Relaxed structures: amorphous SiO2/HfO2 with an oxide layer of 50% In and 50% Lu

Each slab has the added oxide between SiO2 below and HfO2 above. Learned potentials melted, quenched and relaxed it. DFT then relaxed only its middle, for up to 12 steps.

A slab (Hf24In4Lu4O108Si24), relaxed in r2SCAN:
164
Lattice="10.5 0 0 0 10.5 0 0 0 30" pbc="T T F"
O 4.485 0.013 5.237
O 4.401 7.62 5.3
O 4.502 2.638 5.783
Si 3.951 9.093 5.836
O 2.312 8.982 5.877
O 3.802 5.15 5.979
Si 5.057 1.201 6.234
O 6.688 1.162 6.399
O 2.048 3.235 6.611
Si 3.596 3.694 6.628
Si 4.222 6.594 6.58
O 0.42 6.954 7.014
Si 1.615 8.083 7.086
O 10.227 4.294 7.237
O 8.996 0.065 7.286
O 5.656 6.439 7.323
O 4.698 9.013 7.3
O 8.428 6.353 7.512
O 2.917 7.122 7.495
Si 7.608 0.792 7.715
Si 0.862 3.185 7.712
O 4.47 0.941 7.751
Si 9.959 5.845 7.753
O 0.477 1.61 7.894
O 0.916 9.347 7.887
Si 10.395 0.1 8.148
O 4.059 3.789 8.175
Si 6.963 6.134 8.215
Si 5.059 10.08 8.447
O 6.933 4.547 8.505
O 8.03 2.126 8.586
O 6.671 10.283 8.614
O 1.39 3.783 9.138
Si 7.209 3.254 9.443
O 10.234 5.797 9.36
Si 4.17 3.007 9.621
O 6.793 7.006 9.55
O 10.022 0.018 9.755
O 2.21 6.391 9.825
O 4.389 9.716 9.835
O 5.741 2.65 9.861
O 3.413 1.593 9.998
Si 1.134 5.215 9.955
O 7.955 3.601 10.84
O 3.644 3.99 10.805
Si 3.684 0.271 10.895
In 3.186 7.697 10.948
O 7.75 0.598 11.012
Si 6.457 6.969 11.142
Si 9.311 0.335 11.19
O 2.5 9.769 11.381
O 1.166 4.717 11.506
O 5.11 7.734 11.512
O 6.357 5.448 11.668
O 7.737 7.696 11.821
Si 2.483 3.858 11.929
O 10.017 1.594 11.984
O 2.018 2.324 12.146
Si 7.369 4.301 12.232
O 4.558 0.464 12.268
O 9.54 9.586 12.268
O 10.401 7.211 12.383
In 6.519 1.211 12.471
Si 9.04 8.058 12.636
O 2.514 7.52 12.918
Si 0.743 1.831 13.01
O 6.46 3.192 13.058
O 8.467 4.936 13.195
O 3.023 4.447 13.31
Si 1.06 7.109 13.534
Lu 2.815 9.689 13.595
O 1.086 0.416 13.711
O 7.842 0.426 13.948
O 0.49 2.787 14.315
O 8.763 8.101 14.252
O 0.835 5.887 14.489
O 0.982 8.469 14.54
Si 3.479 3.803 14.711
O 3.343 2.198 14.781
Lu 9.853 9.982 14.759
Lu 9.758 4.521 14.854
O 8.329 2.806 14.965
O 4.891 4.626 14.983
Si 7.75 1.306 15.296
Hf 6.602 3.696 15.638
O 3.445 9.072 15.551
O 6.249 1.697 15.765
Lu 7.543 7.425 15.956
O 6.682 9.295 15.971
In 1.666 2.097 16.082
O 2.668 4.296 16.073
O 7.809 5.28 16.077
O 8.835 0.645 16.305
O 5.365 7.027 16.419
O 1.139 10.433 16.375
Hf 1.586 8.483 16.527
Hf 5.012 9.166 16.825
Hf 4.173 5.539 16.899
O 10.242 4.717 17.031
O 10.122 8.235 17.15
O 5.295 3.872 17.328
O 2.49 6.722 17.322
O 7.863 3.103 17.539
O 3.03 1.806 17.831
O 0.315 1.87 17.793
O 5.31 0.318 17.976
Hf 8.464 4.967 18.191
O 7.803 7.055 18.187
O 2.633 9.25 18.208
Hf 8.816 1.575 18.307
Hf 4.917 2.257 18.424
In 1.074 5.279 18.447
Hf 1.625 0.53 18.598
O 8.065 10.19 18.721
O 5.245 8.414 18.755
Hf 9.15 8.54 18.921
O 4.344 5.924 18.989
Hf 3.223 7.628 19.306
O 6.92 4.907 19.431
O 6.589 1.772 19.627
O 9.784 5.494 19.636
O 0.109 9.882 19.573
Hf 6.214 6.687 19.716
O 1.416 7.014 19.767
Hf 6.161 10.186 19.792
O 9.45 2.43 19.947
O 1.742 4.005 19.979
O 4.479 3.026 20.235
O 1.861 1.131 20.446
O 7.213 8.478 20.43
O 4.422 0.165 20.658
O 9.633 7.869 20.81
Hf 0.512 2.637 21.095
O 4.059 7.791 21.074
Hf 3.29 4.218 21.428
Hf 0.304 6.136 21.486
Hf 6.058 2.497 21.576
O 6.634 6.365 21.656
Hf 0.171 9.561 21.683
O 6.859 0.503 21.762
O 2.315 5.873 21.907
Hf 3.218 0.782 22.142
O 10.408 4.207 22.189
Hf 8.08 7.825 22.224
O 10.366 1.039 22.285
O 2.466 2.71 22.314
O 5.1 4.334 22.416
O 1.933 9.837 22.446
O 7.888 2.914 22.48
O 0.846 7.748 22.694
Hf 2.937 7.906 22.697
O 9.023 9.505 22.841
O 9.144 6.247 22.93
O 4.934 1.525 22.966
Hf 8.656 1.163 23.4
Hf 5.742 6.047 23.439
O 4.054 9.639 23.398
Hf 5.974 10.09 23.379
O 6.54 8.118 23.55
Hf 8.78 4.29 23.615
O 3.987 6.779 23.942
O 7.126 5.049 24.413
O 9.379 2.634 24.519
O 7.214 0.471 24.57

A slab (Hf24In4Lu4O108Si24), relaxed in r2SCAN:
164
Lattice="10.5 0 0 0 10.5 0 0 0 29" pbc="T T F"
O 0.985 2.749 5.169
O 1.237 5.369 5.296
O 4.037 5.784 5.367
O 2.121 0.061 5.543
O 10.129 0.573 5.544
O 2.299 7.861 5.521
O 9.185 4.072 5.752
Si 2.515 6.272 5.844
O 8.583 8.67 5.848
Si 1.067 1.28 5.878
O 7.373 2.01 5.931
Si 0.334 4.105 5.867
O 6.572 4.59 5.855
O 6.233 7.219 5.915
Si 5.492 5.781 6.181
Si 7.741 3.559 6.383
Si 1.964 9.177 6.418
O 6.373 9.893 6.388
Si 7.108 8.425 6.547
Si 9.562 9.841 6.457
Si 7.122 0.737 6.946
O 0.416 9.106 6.968
O 1.441 1.63 7.447
O 8.574 0.166 7.473
O 0.587 4.054 7.467
O 2.531 6.176 7.462
O 5.068 5.57 7.741
O 2.905 9.26 7.744
O 7.752 3.458 8.038
O 3.155 3.699 8.012
O 7.347 8.009 8.107
O 6.284 1.317 8.203
Si 1.657 3.068 8.184
Si 3.575 5.255 8.296
Si 6.784 2.619 9.075
O 1.574 7.67 9.342
Si 2.773 8.813 9.294
Si 7.964 8.161 9.596
O 9.495 8.812 9.614
O 1.037 2.871 9.654
O 5.463 3.259 9.758
O 3.384 5.613 9.84
O 4.179 8.552 10.067
O 1.673 9.856 10.149
Si 0.498 8.579 10.168
O 7.82 2.322 10.28
O 8.079 6.701 10.274
O 6.872 9.067 10.437
O 3.412 1.817 10.625
Si 4.625 2.769 11.119
Si 0.657 3.277 11.138
Si 5.476 8.505 11.176
O 9.663 3.868 11.45
Si 2.989 5.275 11.375
O 1.459 4.66 11.512
Si 8.137 3.187 11.636
O 7.235 4.567 11.699
Si 7.439 6.201 11.715
O 5.961 7.009 11.7
O 0.436 8.028 11.665
O 4.031 4.148 11.838
In 2.432 0.605 11.914
O 5.527 1.981 12.155
O 0.868 2.056 12.173
O 2.824 6.678 12.161
O 5.127 9.555 12.339
Si 1.692 7.742 12.722
O 8.213 2.119 12.796
Lu 6.843 0.557 12.884
O 8.512 6.511 12.882
O 2.45 9.142 12.894
Lu 10.362 5.226 13.387
O 7.597 9.098 13.848
O 0.851 7.095 13.916
O 2.692 1.053 13.966
O 1.684 4.366 14.294
Lu 3.985 9.874 14.337
In 1.101 2.378 14.369
O 9.694 3.505 14.577
Lu 9.231 7.9 14.695
O 6.054 0.284 14.873
Si 6.688 9.29 15.21
O 10.468 9.432 15.29
O 9.537 5.868 15.352
O 5.305 8.488 15.487
O 4.186 6.224 15.617
O 7.382 4.36 15.665
Si 9.01 4.389 15.769
In 2.482 5.095 15.987
O 2.864 9.209 16.031
O 0.679 1.576 16.196
O 4.146 3.48 16.162
Hf 5.559 4.896 16.21
O 7.747 8.703 16.319
Hf 1.139 10.136 16.564
Hf 4.018 7.915 17.212
O 9.457 3.917 17.276
O 2.08 3.86 17.685
O 2.578 6.441 17.667
O 5.797 6.401 17.694
O 2.357 1.285 17.992
O 5.722 1.367 17.966
O 9.176 1.478 18.037
Hf 3.994 2.64 18.043
O 5.793 3.895 17.968
O 8.989 6.68 17.963
Hf 0.51 2.578 18.11
Hf 7.371 7.759 18.177
In 7.498 2.658 18.267
O 5.524 8.918 18.271
O 0.382 9.81 18.427
O 2.987 8.981 18.655
O 7.795 9.371 19.285
Hf 5.871 0.027 19.43
Hf 2.215 5.391 19.401
Hf 9.341 5.408 19.439
Hf 9.31 0.134 19.484
O 3.885 3.962 19.535
O 0.391 4.07 19.485
Hf 5.689 5.269 19.547
Hf 2.249 10.481 19.529
O 7.665 4.224 19.599
O 4.046 1.008 19.928
O 0.538 1.346 19.955
O 7.492 1.273 19.994
O 0.572 6.543 19.999
O 4.03 6.465 19.978
O 7.302 6.685 19.973
O 2.257 0.114 21.615
O 5.766 0.118 21.613
O 9.267 0.117 21.608
O 2.255 5.366 21.616
O 5.764 5.371 21.613
O 9.262 5.37 21.619
O 2.26 2.638 21.815
O 5.762 2.642 21.805
O 9.261 2.645 21.806
O 2.27 7.891 21.811
O 5.769 7.894 21.803
O 9.272 7.892 21.811
Hf 0.508 1.524 22.098
Hf 4.012 1.527 22.1
Hf 7.514 1.526 22.094
Hf 0.519 6.775 22.105
Hf 4.019 6.777 22.098
Hf 7.518 6.777 22.099
Hf 2.26 4.109 23.2
Hf 5.764 4.111 23.194
Hf 9.261 4.11 23.2
Hf 2.27 9.36 23.2
Hf 5.771 9.36 23.195
Hf 9.272 9.363 23.196
O 0.513 0.149 23.569
O 4.015 0.151 23.568
O 7.523 0.151 23.563
O 0.507 2.958 23.627
O 4.015 2.962 23.625
O 7.51 2.961 23.622
O 0.513 5.399 23.577
O 4.011 5.401 23.566
O 7.51 5.403 23.572
O 0.523 8.207 23.632
O 4.025 8.21 23.627
O 7.518 8.21 23.624

A slab (Hf24In4Lu4O108Si24), relaxed in r2SCAN:
164
Lattice="10.5 0 0 0 10.5 0 0 0 29" pbc="T T F"
O 5.09 1.649 5.204
O 2.459 2.173 5.22
O 3.092 10.142 5.187
O 7.808 2.2 5.469
O 2.63 7.328 5.494
Si 3.602 1.123 5.689
O 6.095 4.151 5.731
O 10.441 2.784 5.784
O 9.418 0.23 5.947
Si 6.279 2.517 5.921
O 2.141 4.635 5.877
O 0.182 6.115 5.939
Si 3.26 8.761 6.037
Si 1.507 3.139 6.116
Si 9.194 1.832 6.246
Si 1.749 6.162 6.27
O 4.846 8.746 6.26
O 8.343 5.433 6.376
O 9.32 8.074 6.504
Si 6.777 5.261 6.721
O 6.265 6.781 6.676
O 7.219 9.412 6.799
Si 9.443 6.507 6.875
Si 8.832 9.543 6.9
Si 6.088 8.315 7.167
O 3.617 1.126 7.32
O 6.202 2.205 7.52
O 2.619 8.9 7.515
O 1.699 2.822 7.711
O 8.988 1.961 7.87
O 1.749 6.509 7.877
O 6.53 4.688 8.221
Si 3.077 2.262 8.347
O 4.138 3.494 8.447
O 9.324 9.931 8.399
O 9.465 6.393 8.507
Si 5.746 3.326 8.598
Si 2.61 7.685 8.589
O 5.972 8.357 8.799
O 3.969 6.852 8.903
Si 9.544 0.903 9.026
O 0.599 0.595 9.524
Si 5.456 7.147 9.708
O 6.854 6.324 9.813
O 1.825 8.434 9.836
O 2.947 1.893 9.906
Si 8.506 6.292 9.905
O 6.295 2.829 10.024
O 8.656 1.373 10.274
Si 1.147 9.845 10.439
O 8.826 4.885 10.717
Si 7.301 1.946 10.921
O 8.822 7.515 10.877
O 5.108 7.538 11.205
O 2.533 10.352 11.224
Si 2.744 1.531 11.485
O 6.534 0.704 11.55
O 0.136 9.596 11.618
In 3.546 8.658 12.027
O 7.738 2.921 12.177
Si 8.218 4.546 12.208
O 4.141 1.519 12.296
O 1.519 2.143 12.259
O 2.706 6.951 12.461
In 9.954 7.97 12.496
O 6.992 5.441 12.645
Si 5.428 0.628 12.764
O 5.126 9.556 12.846
Lu 6.569 7.482 12.989
O 9.311 4.403 13.409
Si 2.124 6.189 13.746
O 0.535 6.639 13.651
O 2.325 4.584 13.767
O 8.506 7.679 13.889
Lu 0.675 3.132 14.023
O 6.042 1.169 14.119
In 7.589 2.393 14.364
O 5.769 7.764 14.809
Hf 9.558 5.993 15.031
O 9.426 2.004 15.135
O 2.833 6.543 15.162
O 2.084 2.553 15.404
O 3.51 9.676 15.428
O 0.484 4.836 15.743
O 6.713 3.494 15.787
O 7.636 5.966 15.826
Hf 3.106 4.308 15.92
O 8.586 10.137 15.927
Hf 4.161 7.941 16.062
In 3.057 0.964 16.213
O 4.951 5.372 16.218
O 9.885 7.323 16.343
Lu 7.703 8.257 16.252
Si 6.514 4.985 16.386
Si 9.176 1.011 16.494
O 4.327 2.7 16.511
O 0.056 1.04 17.318
O 5.655 8.207 17.386
O 7.914 1.603 17.457
O 2.752 7.703 17.557
Lu 0.792 6.27 17.664
Hf 5.825 2.673 17.834
O 2.562 4.78 17.757
O 6.834 4.577 17.982
O 2.659 0.939 18.194
O 7.992 8.073 18.36
O 5.681 0.909 18.665
O 9.693 5.478 18.79
O 0.517 8.063 18.885
Hf 0.627 1.251 19.281
O 4.428 3.094 19.25
Hf 5.989 8.007 19.341
Hf 2.615 8.145 19.438
Hf 7.894 1.047 19.465
O 9.47 2.457 19.541
O 4.426 6.548 19.494
Hf 8.242 4.568 19.57
Hf 3.416 4.826 19.618
O 4.31 9.353 19.608
O 9.558 10.306 19.595
Hf 3.871 0.897 19.721
Hf 9.334 8.351 19.743
O 7.024 2.825 19.994
O 1.919 6.227 20.019
O 1.922 2.647 20.065
O 7.232 6.32 20.099
O 7.09 9.683 20.108
O 1.862 10.039 20.081
O 0.289 1.067 21.649
O 0.284 4.562 21.649
O 5.538 1.061 21.661
O 5.534 4.556 21.663
O 0.286 8.064 21.651
O 5.535 8.052 21.662
O 2.818 1.061 21.845
O 2.814 4.565 21.847
O 2.816 8.064 21.847
O 8.066 1.059 21.854
O 8.061 4.556 21.863
O 8.064 8.058 21.858
Hf 1.7 2.812 22.128
Hf 6.95 2.807 22.149
Hf 1.699 6.313 22.131
Hf 6.949 6.307 22.149
Hf 1.701 9.813 22.131
Hf 6.953 9.809 22.145
Hf 4.284 1.06 23.241
Hf 9.542 1.06 23.24
Hf 4.283 4.561 23.243
Hf 9.541 4.557 23.241
Hf 4.283 8.06 23.243
Hf 9.54 8.059 23.241
O 0.337 2.813 23.607
O 5.58 2.807 23.622
O 0.336 6.311 23.607
O 5.58 6.305 23.622
O 0.335 9.815 23.606
O 5.579 9.809 23.612
O 3.137 2.812 23.658
O 8.394 2.806 23.674
O 3.137 6.314 23.662
O 8.395 6.311 23.671
O 3.136 9.811 23.665
O 8.393 9.811 23.671

A slab (Hf24In4Lu4O108Si24), relaxed in r2SCAN:
164
Lattice="10.5 0 0 0 10.5 0 0 0 29" pbc="T T F"
O 4.387 8.602 5.217
O 2.157 7.042 5.357
O 7.006 9.18 5.382
O 1.742 9.541 5.435
O 4.971 0.527 5.627
O 9.665 8.575 5.645
Si 2.89 8.423 5.793
Si 5.517 9.542 5.934
O 10.315 5.756 6.037
O 5.868 2.868 6.072
O 2.182 4.626 6.097
O 7.888 6.806 6.141
O 10.125 0.453 6.165
O 8.047 4.34 6.241
Si 8.16 8.385 6.216
Si 1.388 6 6.334
Si 0.329 9.527 6.255
O 3.144 2.26 6.38
Si 4.702 1.822 6.538
O 0.4 2.81 6.555
Si 8.85 5.644 6.705
Si 1.938 3.24 6.86
Si 7.188 3.207 6.963
Si 9.874 1.693 7.137
O 8.286 2.009 7.119
O 3.113 8.473 7.41
O 5.635 9.435 7.547
O 8.072 8.752 7.81
O 0.643 9.047 7.793
O 1.496 6.551 7.866
O 4.987 1.571 8.131
O 8.966 5.626 8.329
Si 1.843 8.073 8.334
O 1.97 3.516 8.444
O 6.578 3.609 8.433
O 10.328 1.296 8.621
Si 6.776 9.222 8.674
O 2.382 1.032 9.226
Si 5.539 2.618 9.242
Si 2.614 2.614 9.593
O 6.222 8.073 9.647
O 7.077 10.483 9.604
Si 0.843 1.059 9.879
O 4.103 3.154 9.95
Si 8.593 5.512 9.883
O 2.234 8.098 9.893
O 6.997 5.674 10.195
O 4.288 6.403 10.31
O 9.097 4.053 10.435
O 6.26 2.133 10.572
O 9.514 6.678 10.558
Si 5.869 6.805 10.554
O 1.37 2.57 10.707
O 0.491 10.434 10.889
Si 2.919 7.073 10.989
Si 7.232 0.581 11.123
O 8.551 1.562 11.178
O 1.615 6.014 11.251
Si 8.794 3.076 11.691
Si 0.084 6.527 11.767
O 8.092 9.737 11.93
O 6.083 7.174 12.124
O 5.973 0.471 12.249
O 3.33 7.709 12.388
Lu 5.49 2.997 12.499
O 7.555 3.63 12.588
In 10.086 9.766 12.567
Lu 1.377 3.931 12.69
O 10.099 5.342 12.731
O 4.272 4.597 12.79
O 0.098 7.796 12.755
O 9.881 2.781 12.901
In 6.4 9.016 13.025
O 2.332 2.306 13.55
In 4.519 6.463 13.599
O 0.905 0.023 14.076
O 1.696 5.41 14.185
O 3.699 0.258 14.338
Si 2.247 0.97 14.394
O 6.285 2.505 14.451
Hf 8.456 2.966 14.503
O 7.022 10.119 14.746
Lu 10.172 6.32 14.782
O 5.805 7.79 14.769
Hf 5.49 0.805 15.031
O 9.461 4.351 15.23
O 9.591 8.846 15.156
O 3.802 6.238 15.581
O 9.154 1.505 15.675
Si 2.381 5.439 15.65
In 7.675 8.416 15.824
O 1.791 1.166 16.004
O 8.178 6.372 15.99
Hf 10.479 10.475 16.02
O 2.433 3.979 16.256
O 1.296 6.488 16.375
O 5.122 1.219 16.819
O 7.398 3.65 17.007
Lu 5.04 7.415 17.064
Si 7.694 5.356 17.235
O 0.604 9.137 17.505
Hf 2.07 2.503 17.601
O 6.737 8.912 17.557
O 3.557 8.907 17.664
O 0.364 3.507 17.76
O 6.275 5.869 17.752
O 10.249 0.957 17.912
Hf 9.032 2.622 17.895
Hf 1.913 7.6 18.019
O 3.922 3.159 18.07
O 8.956 5.285 18.229
Hf 5.828 2.391 18.287
O 3.547 6.339 18.345
O 7.602 1.265 18.416
O 2.203 0.877 18.957
O 0.851 6.545 19.22
Hf 7.062 9.939 19.264
Hf 3.766 10.049 19.321
Hf 0.363 10.14 19.3
O 5.346 0.826 19.428
Hf 3.831 4.685 19.379
Hf 0.077 4.79 19.351
O 2.001 3.825 19.703
O 9.002 9.338 19.677
O 9.171 3.223 19.785
O 5.539 3.708 19.823
O 5.419 8.812 19.834
O 1.982 8.888 19.796
O 0.23 4.815 21.459
O 3.73 4.816 21.461
O 7.232 4.813 21.46
O 0.238 10.066 21.455
O 3.737 10.061 21.456
O 7.231 10.065 21.458
O 3.733 2.288 21.646
O 7.235 7.535 21.648
O 0.231 2.29 21.653
O 7.228 2.287 21.651
O 0.227 7.539 21.654
O 3.731 7.536 21.657
Hf 1.982 3.405 21.939
Hf 5.48 3.407 21.941
Hf 8.979 3.405 21.942
Hf 1.98 8.652 21.939
Hf 5.484 8.653 21.94
Hf 8.98 8.655 21.939
Hf 0.232 0.817 23.039
Hf 3.733 0.817 23.038
Hf 7.23 0.82 23.042
Hf 0.226 6.067 23.045
Hf 3.728 6.067 23.046
Hf 7.231 6.069 23.043
O 1.978 4.771 23.415
O 5.478 4.775 23.416
O 8.979 4.775 23.415
O 1.985 10.022 23.41
O 5.484 10.024 23.413
O 8.985 10.028 23.407
O 1.985 1.963 23.463
O 5.479 1.968 23.469
O 8.979 1.968 23.468
O 1.975 7.214 23.469
O 5.484 7.216 23.467
O 8.977 7.219 23.474

A slab (Hf24In4Lu4O108Si24), relaxed in r2SCAN:
164
Lattice="10.5 0 0 0 10.5 0 0 0 29" pbc="T T F"
O 2.104 0.169 5.348
O 1.002 2.716 5.285
O 2.278 7.878 5.307
O 9.487 4.816 5.402
O 1.642 5.239 5.414
O 3.65 2.209 5.55
O 10.461 9.365 5.61
Si 0.465 4.179 5.827
Si 2.14 1.703 5.9
Si 1.547 9.244 5.889
O 4.192 6.049 5.992
Si 2.596 6.413 6.012
O 9.032 7.354 5.993
O 7.857 9.764 5.956
O 5.622 3.816 6.149
O 6.905 5.936 6.05
O 6.033 1.217 6.322
Si 8.516 5.862 6.263
Si 9.152 8.893 6.421
Si 4.952 2.414 6.498
Si 5.515 5.344 6.665
Si 6.982 0.121 7.024
O 0.287 3.91 7.417
O 2.01 1.713 7.536
O 1.738 9.137 7.492
O 2.138 6.531 7.567
O 8.753 5.523 7.827
O 6.092 9.52 7.854
O 8.085 0.843 8.008
O 4.447 2.524 8.048
O 9.304 9.105 8.057
O 5.449 5.414 8.301
O 3.814 0.083 8.416
Si 2.284 7.912 8.389
Si 9.769 4.477 8.518
Si 3.244 1.565 8.578
O 3.886 8.082 8.638
Si 4.805 9.402 8.825
Si 8.88 10.322 9.072
O 9.056 3.289 9.336
O 10.148 5.579 9.731
Si 5.776 5.487 9.848
O 1.714 7.752 9.876
O 10.137 0.269 10.053
O 2.794 1.8 10.068
O 7.38 5.452 10.079
O 7.768 9.913 10.191
O 5.218 9.653 10.362
O 6.405 1.635 10.548
Si 8.849 6.052 10.622
O 5.12 6.742 10.593
O 5.291 4.137 10.652
Si 6.424 0.105 10.931
Lu 7.732 3.199 10.938
O 8.858 7.596 10.906
O 1.549 3.946 10.973
Si 2.188 2.549 11.341
Si 1.879 7.997 11.454
Si 0.286 0.182 11.578
O 1.418 9.525 11.692
O 8.898 5.079 11.941
O 1.061 1.557 11.995
Si 4.677 3.898 12.175
Si 4.741 6.861 12.172
O 3.385 7.814 12.236
O 3.49 2.816 12.326
In 0.401 4.906 12.313
O 1.026 6.936 12.283
In 8.081 8.816 12.288
O 6.638 10.237 12.484
O 4.178 5.375 12.658
O 9.637 10.386 12.715
O 8.456 2.563 12.947
O 5.98 3.351 12.952
O 6.08 7.161 13.006
Si 7.274 3.094 13.947
O 8.376 8.037 14.132
O 1.143 4.93 14.16
Lu 2.023 6.91 14.335
In 9.147 1 14.512
O 7.54 4.485 14.667
Hf 7.09 6.411 14.751
O 7.051 1.769 14.892
O 0.446 7.988 15.028
Si 9.429 8.184 15.391
In 5.143 1.095 15.472
O 9.986 2.384 15.731
O 3.02 5.796 15.695
O 4.229 9.859 15.732
Lu 2.134 3.936 15.784
O 5.663 6.489 15.849
O 3.974 2.728 15.88
O 9.167 9.728 15.961
O 8.728 6.893 16.198
Lu 4.165 6.22 17.427
O 0.463 4.515 17.48
O 2.702 8.081 17.451
O 5.694 1.045 17.596
Hf 9.825 2.69 17.713
O 2.966 4.224 17.735
Hf 3.981 9.59 17.701
O 0.493 0.916 17.765
O 5.543 4.41 17.782
O 5.357 8.102 17.813
O 3.161 1.018 17.859
O 10.396 7.992 17.921
Hf 9.55 6.043 17.994
Hf 4.298 2.728 18.072
Hf 9.627 9.937 18.097
O 8.48 4.17 18.237
O 8.488 1.301 18.325
O 7.882 6.483 18.971
O 7.878 9.468 18.957
Hf 6.758 0.802 19.243
Hf 1.606 7.939 19.192
Hf 1.795 0.981 19.348
Hf 1.726 4.47 19.321
Hf 6.758 4.647 19.253
O 2.7 6.249 19.337
Hf 6.539 7.973 19.332
O 2.712 9.63 19.471
O 0.311 2.774 19.632
O 2.939 2.745 19.697
O 5.825 2.686 19.692
O 0.168 6.087 19.707
O 5.506 6.205 19.804
O 0.202 9.799 19.791
O 5.452 9.794 19.769
O 1.426 0.978 21.422
O 6.673 0.974 21.41
O 1.429 4.475 21.429
O 6.676 4.481 21.413
O 1.426 7.971 21.422
O 6.674 7.972 21.417
O 4.146 0.966 21.61
O 9.402 0.976 21.612
O 4.152 4.469 21.619
O 9.403 4.473 21.616
O 4.15 7.967 21.616
O 9.401 7.974 21.61
Hf 0.02 2.724 21.91
Hf 5.263 2.718 21.894
Hf 0.02 6.224 21.907
Hf 5.269 6.219 21.904
Hf 0.018 9.723 21.901
Hf 5.264 9.719 21.899
Hf 2.682 0.966 23.007
Hf 7.929 0.973 22.996
Hf 2.685 4.466 23.012
Hf 7.93 4.473 22.999
Hf 2.682 7.965 23.007
Hf 7.932 7.973 22.999
O 1.39 2.718 23.385
O 3.834 2.713 23.429
O 6.638 2.725 23.361
O 9.078 2.722 23.431
O 1.39 6.225 23.384
O 3.834 6.215 23.434
O 6.639 6.224 23.378
O 9.079 6.225 23.425
O 1.39 9.723 23.373
O 3.833 9.715 23.432
O 6.638 9.729 23.368
O 9.079 9.723 23.424

A slab (Hf24In4Lu4O108Si24), relaxed in r2SCAN:
164
Lattice="10.5 0 0 0 10.5 0 0 0 29" pbc="T T F"
O 3.56 4.599 5.161
O 1.228 3.155 5.364
O 6.222 5.467 5.416
O 5.62 2.829 5.488
O 1.014 5.761 5.514
O 0.452 0.403 5.759
Si 5.069 4.354 5.808
Si 2.032 4.522 5.813
O 8.871 6.285 5.829
O 6.392 0.08 5.872
O 6.923 8.059 5.937
O 0.21 8.219 6.019
Si 7.275 6.494 6.17
Si 0.953 1.858 6.325
Si 10.4 6.647 6.316
Si 6.131 1.59 6.44
Si 10.399 9.663 6.692
Si 7.186 9.444 6.751
O 2.431 1.623 6.935
O 8.786 9.761 6.862
O 7.603 1.926 6.999
O 10.278 2.245 7.379
O 4.848 4.446 7.415
O 2.263 4.556 7.425
O 5.017 1.381 7.593
O 8.531 4.134 7.755
O 7.056 6.276 7.762
Si 8.781 2.547 7.886
O 0.083 6.417 7.926
Si 3.51 1.493 8.127
O 0.661 9.747 8.137
O 6.623 9.384 8.287
Si 3.548 4.322 8.384
Si 7.683 5.137 8.693
O 3.064 0.186 8.936
O 3.448 2.837 9.031
O 8.753 2.163 9.446
Si 10.368 5.82 9.379
Si 1.528 10.231 9.444
O 3.624 5.488 9.462
O 8.799 5.796 9.65
O 6.58 4.485 9.676
Si 7.146 9.411 9.83
O 0.47 4.362 9.947
O 0.507 0.84 10.094
O 8.532 10.212 10.071
Si 9.416 1.045 10.432
O 7.424 7.915 10.355
O 0.639 6.622 10.585
O 1.83 9.173 10.615
O 5.974 9.997 10.835
Si 3.68 5.722 11.052
Si 6.465 4.587 11.306
Si 0.953 5.16 11.326
O 3.558 7.292 11.285
O 4.963 5.022 11.702
O 2.468 4.917 11.751
O 7.448 5.775 11.841
Si 7.498 7.386 11.898
Si 2.539 8.436 11.883
O 9.193 1.473 11.971
O 6.937 3.298 12.08
Si 5.417 9.395 12.245
O 3.791 9.492 12.406
O 6.074 7.945 12.538
O 0.033 4.996 12.621
O 8.716 7.967 12.758
Lu 8.812 3.64 12.964
O 1.562 7.817 12.97
O 5.948 10.293 13.525
Lu 8.238 0.393 13.67
In 10.29 6.886 13.691
O 2.078 0.127 14.201
Lu 3.957 0.964 14.153
O 3.086 2.935 14.231
O 8.51 5.403 14.258
O 8.412 2.278 14.449
O 5.801 5.827 14.492
O 9.936 9.948 14.47
In 4.617 4.213 14.731
O 5.559 2.409 15.135
Si 0.812 0.182 15.162
Si 7.276 5.907 15.153
O 0.447 1.698 15.534
Lu 5.968 9.022 15.619
O 10.368 7.175 15.732
O 7.465 7.439 15.711
In 1.839 3.123 15.907
O 7.633 10.215 15.864
O 4.221 10.349 15.956
In 7.321 2.674 16.102
O 0.565 4.665 16.07
Hf 9.454 8.887 16.252
O 3.586 4.689 16.476
O 7.25 4.838 16.46
O 0.78 9.712 16.49
Hf 0.326 5.873 17.502
O 2.596 1.891 17.662
O 8.398 1.99 17.72
Hf 3.968 0.39 17.828
O 5.819 9.371 17.767
O 2.063 7.031 17.863
O 9.081 7.184 17.926
O 5.646 1.544 17.96
O 9.048 9.738 18.042
O 5.538 6.573 18.077
Hf 3.567 5.627 18.189
Hf 7.35 0.196 18.299
Hf 7.547 5.756 18.311
O 9.371 4.676 18.51
O 1.711 4.578 18.601
O 3.649 9.346 19.101
O 7.049 4.082 19.31
Hf 2.179 2.839 19.424
Hf 8.968 2.935 19.398
O 4.066 4.059 19.367
Hf 5.543 8.12 19.452
Hf 5.55 2.772 19.595
Hf 1.96 8.202 19.562
Hf 9.258 8.404 19.61
O 0.468 9.436 19.719
O 0.297 2.158 19.82
O 7.27 9.366 19.826
O 3.833 1.541 19.97
O 7.359 1.565 19.999
O 0.298 6.892 19.979
O 3.792 6.912 19.996
O 7.308 6.861 19.987
O 2.062 2.79 21.639
O 5.564 2.794 21.636
O 9.056 2.797 21.64
O 2.078 8.039 21.632
O 5.571 8.043 21.632
O 9.064 8.044 21.638
O 2.067 0.264 21.828
O 5.571 0.268 21.827
O 9.069 0.267 21.83
O 2.07 5.512 21.831
O 5.57 5.515 21.834
O 9.07 5.518 21.841
Hf 0.318 1.38 22.121
Hf 3.818 1.381 22.116
Hf 7.318 1.386 22.119
Hf 0.322 6.628 22.121
Hf 3.822 6.631 22.118
Hf 7.318 6.634 22.124
Hf 2.068 4.044 23.224
Hf 5.567 4.044 23.224
Hf 9.066 4.045 23.228
Hf 2.072 9.293 23.217
Hf 5.571 9.296 23.216
Hf 9.069 9.297 23.221
O 0.312 2.748 23.594
O 3.817 2.75 23.591
O 7.311 2.752 23.597
O 3.816 5.194 23.649
O 0.327 7.999 23.588
O 3.826 8.001 23.589
O 7.316 8.003 23.596
O 0.32 10.439 23.647
O 3.819 10.443 23.641
O 7.321 10.446 23.644
O 0.322 5.19 23.654
O 7.317 5.195 23.653
